Relaxed structures from a DFT study of the reaction SiHSiH3(g) + H* → SiH2(SiH3)* (insertion in a surface bond) at a surface Si atom on H-covered Si(110)

They can include metastable forms and reference structures, such as a clean host or a free molecule. Learned potentials proposed many of the starting structures, and made any amorphous part.

A slab (H28Si62), relaxed in r2SCAN+rVV10 with the first 24 atoms held:
90
Lattice="11.5311 0 0 0 10.8716 0 0 0 27.5" pbc="T T F"
H 0 0.499 6
H 3.844 0.499 6
H 7.687 0.499 6
H 1.922 3.578 6
H 5.766 3.578 6
H 9.609 3.578 6
H 0 5.934 6
H 3.844 5.934 6
H 7.687 5.934 6
H 1.922 9.014 6
H 5.766 9.014 6
H 9.609 9.014 6
Si 0 1.359 7.217
Si 3.844 1.359 7.217
Si 7.687 1.359 7.217
Si 1.922 2.718 7.217
Si 5.766 2.718 7.217
Si 9.609 2.718 7.217
Si 0 6.795 7.217
Si 3.844 6.795 7.217
Si 7.687 6.795 7.217
Si 1.922 8.154 7.217
Si 5.766 8.154 7.217
Si 9.609 8.154 7.217
Si 0 -0.001 9.129
Si 3.846 0.001 9.128
Si 7.686 0.001 9.13
Si 1.923 4.078 9.129
Si 5.766 4.075 9.139
Si 9.607 4.079 9.127
Si 0 5.432 9.127
Si 3.845 5.433 9.129
Si 7.686 5.434 9.129
Si 1.923 9.514 9.129
Si 5.766 9.513 9.13
Si 9.608 9.514 9.13
Si 3.846 1.365 11.043
Si 7.684 1.361 11.049
Si 11.528 1.367 11.042
Si 1.922 2.72 11.049
Si 9.606 2.722 11.046
Si 0.002 6.789 11.045
Si 3.845 6.79 11.048
Si 7.687 6.791 11.048
Si 1.922 8.149 11.042
Si 5.765 8.148 11.047
Si 9.612 8.147 11.044
Si 5.766 2.727 11.074
Si 1.914 9.522 12.949
Si 3.843 10.866 12.949
Si 11.529 0.008 12.957
Si 1.923 4.075 12.973
Si 5.768 4.085 13.011
Si 9.61 4.077 12.968
Si 0.001 5.436 12.97
Si 3.841 5.44 12.976
Si 7.691 5.441 12.976
Si 5.764 9.505 12.966
Si 9.616 9.51 12.958
Si 7.691 10.857 12.955
Si 7.691 1.346 14.861
Si 0.002 1.364 14.875
Si 3.85 1.352 14.857
Si 1.93 2.7 14.88
Si 5.773 2.696 14.922
Si 9.608 2.702 14.872
Si 3.817 6.828 14.87
Si 7.69 6.818 14.88
Si 11.529 6.811 14.875
Si 5.757 8.147 14.886
Si 1.905 8.173 14.863
Si 9.612 8.157 14.875
H 3.844 0.462 16.058
H 7.699 0.481 16.081
H 11.528 0.484 16.083
H 1.942 3.571 16.096
H 9.614 3.577 16.083
H 0.009 5.944 16.093
H 7.712 5.944 16.093
H 3.761 5.966 16.085
H 1.905 9.047 16.076
H 5.758 9.03 16.094
H 9.619 9.035 16.085
Si 5.936 3.589 17.094
H 5.287 4.91 17.288
H 7.379 3.738 17.432
H 5.556 0.687 18.342
H 3.515 1.975 18.38
Si 4.987 2.039 18.571
H 5.265 2.44 19.975

A slab (H28Si62), relaxed in r2SCAN+rVV10 with the first 24 atoms held:
90
Lattice="11.5311 0 0 0 10.8716 0 0 0 27.5" pbc="T T F"
H 0 0.499 6
H 3.844 0.499 6
H 7.687 0.499 6
H 1.922 3.578 6
H 5.766 3.578 6
H 9.609 3.578 6
H 0 5.934 6
H 3.844 5.934 6
H 7.687 5.934 6
H 1.922 9.014 6
H 5.766 9.014 6
H 9.609 9.014 6
Si 0 1.359 7.217
Si 3.844 1.359 7.217
Si 7.687 1.359 7.217
Si 1.922 2.718 7.217
Si 5.766 2.718 7.217
Si 9.609 2.718 7.217
Si 0 6.795 7.217
Si 3.844 6.795 7.217
Si 7.687 6.795 7.217
Si 1.922 8.154 7.217
Si 5.766 8.154 7.217
Si 9.609 8.154 7.217
Si -0.001 -0.001 9.128
Si 3.846 0.002 9.132
Si 7.686 0.001 9.129
Si 1.922 4.076 9.13
Si 5.767 4.073 9.142
Si 9.608 4.078 9.128
Si 0.001 5.433 9.128
Si 3.845 5.43 9.122
Si 7.686 5.434 9.13
Si 1.923 9.516 9.129
Si 5.766 9.514 9.13
Si 9.608 9.514 9.13
Si 7.685 1.358 11.05
Si 11.529 1.361 11.044
Si 1.921 2.716 11.048
Si 9.606 2.719 11.045
Si 0.002 6.793 11.046
Si 3.845 6.795 11.03
Si 7.687 6.795 11.047
Si 9.612 8.15 11.045
Si 1.922 8.153 11.044
Si 5.766 8.152 11.046
Si 3.847 1.361 11.053
Si 5.767 2.723 11.079
Si 3.839 5.439 12.943
Si 0 0.002 12.961
Si 1.922 4.075 12.967
Si 5.768 4.093 13.009
Si 9.61 4.077 12.964
Si 0 5.435 12.967
Si 7.693 5.444 12.972
Si 1.92 9.517 12.96
Si 5.764 9.504 12.971
Si 9.614 9.507 12.964
Si 3.846 10.87 12.968
Si 7.69 10.858 12.959
Si 3.823 6.809 14.838
Si 0.001 1.366 14.872
Si 3.852 1.367 14.878
Si 7.68 1.359 14.858
Si 1.927 2.707 14.879
Si 5.766 2.724 14.933
Si 9.608 2.702 14.867
Si 7.69 6.809 14.883
Si 11.528 6.803 14.878
Si 5.757 8.136 14.886
Si 1.911 8.155 14.869
Si 9.611 8.151 14.882
H 3.772 5.884 16.007
H 3.848 0.496 16.093
H 7.684 0.495 16.079
H 11.529 0.491 16.085
H 1.932 3.578 16.095
H 9.626 3.581 16.075
H 0.007 5.932 16.093
H 7.704 5.923 16.089
H 1.924 9.022 16.087
H 5.741 9.01 16.098
H 9.619 9.029 16.091
Si 6.035 3.463 17.157
H 7.498 3.649 17.375
H 5.407 6.553 17.84
H 5.661 2.224 17.905
H 3.51 5.108 18.286
Si 4.989 5.21 18.313
H 5.445 5.054 19.721
